Relaxed surfaces of TiCu (P4/nmm)

Miller indices refer to the conventional cell with roughly a = 3.1 Å, c = 5.9 Å. A slab's termination, or an adsorbate's site, needn't be the most stable one. Unless it was free, the lattice is the bulk crystal's, which may come from another functional.

A (110) slab with H added as an adsorbate (Cu16HTi16), relaxed in RPBE with the first 16 atoms held:
33
Lattice="4.4598 5.9843 0 -4.4598 5.9843 0 0 0 21.3897" pbc="T T F"
Cu 0 0.698 6.12
Cu -2.23 5.286 6.12
Cu 2.23 5.286 6.12
Cu 0 6.682 6.12
Ti 0 3.92 6.211
Ti -2.23 8.048 6.211
Ti 2.23 8.048 6.211
Ti 0 9.904 6.211
Ti 0 2.146 8.303
Ti -2.23 3.838 8.303
Ti 2.23 3.838 8.303
Ti 0 8.13 8.303
Cu 0 5.319 8.352
Cu -2.23 6.65 8.352
Cu 2.23 6.65 8.352
Cu 0 11.303 8.352
Cu 2.227 5.311 10.514
Cu 0.003 6.658 10.514
Cu -0.007 0.681 10.558
Ti 0.005 3.824 10.594
Cu -2.223 5.303 10.558
Ti -2.225 8.118 10.578
Ti 2.225 8.145 10.594
Ti -0.004 9.835 10.578
Ti 2.226 3.906 12.662
Cu 0.009 5.329 12.72
Cu 2.221 6.64 12.72
Ti 0.003 8.062 12.662
Ti -0.053 2.091 12.767
Ti -2.177 3.893 12.767
Cu -2.243 6.699 12.759
Cu 0.013 11.254 12.759
H -1.115 2.992 14.018

A (110) slab with H added as an adsorbate (Cu16HTi16), relaxed in RPBE with the first 16 atoms held:
33
Lattice="4.4598 5.9843 0 -4.4598 5.9843 0 0 0 21.3897" pbc="T T F"
Cu 0 0.698 6.12
Cu -2.23 5.286 6.12
Cu 2.23 5.286 6.12
Cu 0 6.682 6.12
Ti 0 3.92 6.211
Ti -2.23 8.048 6.211
Ti 2.23 8.048 6.211
Ti 0 9.904 6.211
Ti 0 2.146 8.303
Ti -2.23 3.838 8.303
Ti 2.23 3.838 8.303
Ti 0 8.13 8.303
Cu 0 5.319 8.352
Cu -2.23 6.65 8.352
Cu 2.23 6.65 8.352
Cu 0 11.303 8.352
Cu -2.23 5.311 10.544
Cu 2.23 5.315 10.529
Ti -2.23 8.14 10.538
Cu -0.004 0.673 10.552
Ti -0.006 3.833 10.591
Cu 0.004 6.658 10.552
Ti 2.23 8.108 10.589
Ti 0.006 9.817 10.591
Ti 0.112 2.08 12.725
Ti -2.23 3.862 12.692
Ti 2.23 3.909 12.691
Ti -0.112 8.064 12.725
Cu 0.004 5.278 12.766
Cu -2.23 6.562 12.756
Cu 2.23 6.74 12.767
Cu -0.004 11.262 12.766
H -2.23 8.183 13.682
